Relaxed surfaces of Ba3B12Se3Li2 (P-4m2)

Miller indices refer to the conventional cell with roughly a = 4.3 Å, c = 16.3 Å. A slab's termination, or an adsorbate's site, needn't be the most stable one. Unless it was free, the lattice is the bulk crystal's, which may come from another functional.

A (001) slab (12 B, 3 Ba, 2 Li and 3 Se atoms), relaxed in r2SCAN with the first 9 atoms held:
20
Lattice="4.3361 0 0 0 4.3361 0 0 0 30.0657" pbc="T T F"
Ba 2.168 2.168 12.393
B 0 0 13.495
B 1.278 0 14.69
B 3.058 0 14.69
B 0 1.278 14.697
B 0 3.058 14.697
B 0 0 15.938
Ba 2.168 2.168 16.813
B 0 0 17.688
Li 0 2.168 7.931
Se 2.168 2.168 8.759
Li 2.168 0 9.643
Se 0 0 11.46
B 1.277 0 18.933
B 3.059 0 18.933
B 0 1.277 18.934
B 0 3.059 18.934
B 0 0 20.14
Ba 2.168 2.168 21.208
Se 0 0 22.174

A (001) slab (24 B, 6 Ba, 4 Li and 6 Se atoms), relaxed in r2SCAN:
40
Lattice="6.1321 0 0 0 6.1321 0 0 0 31.898" pbc="T T F"
Se 3.066 0 8.095
Li 4.613 1.547 8.641
Li 1.519 4.585 8.641
Se 0 0 10.579
Se 3.066 3.066 10.579
Ba 3.066 0 11.453
Ba 0 3.066 11.74
B 0 0 12.628
B 3.066 3.066 12.628
B 0.908 0.901 13.835
B 5.224 0.9 13.827
B 2.165 2.158 13.835
B 3.966 2.158 13.827
B 2.166 3.974 13.827
B 3.967 3.974 13.835
B 0.908 5.232 13.827
B 5.224 5.231 13.835
B 0 0 15.074
B 3.066 3.066 15.074
Ba 3.066 0 15.933
Ba 0 3.066 15.965
B 0 0 16.824
B 3.066 3.066 16.824
B 0.9 0.908 18.071
B 5.231 0.908 18.063
B 2.158 2.166 18.071
B 3.974 2.165 18.063
B 2.158 3.967 18.063
B 3.974 3.966 18.071
B 0.901 5.224 18.063
B 5.232 5.224 18.071
B 0 0 19.27
B 3.066 3.066 19.27
Ba 3.066 0 20.158
Ba 0 3.066 20.445
Se 0 0 21.319
Se 3.066 3.066 21.319
Li 1.547 1.519 23.257
Li 4.585 4.613 23.257
Se 0 3.066 23.803
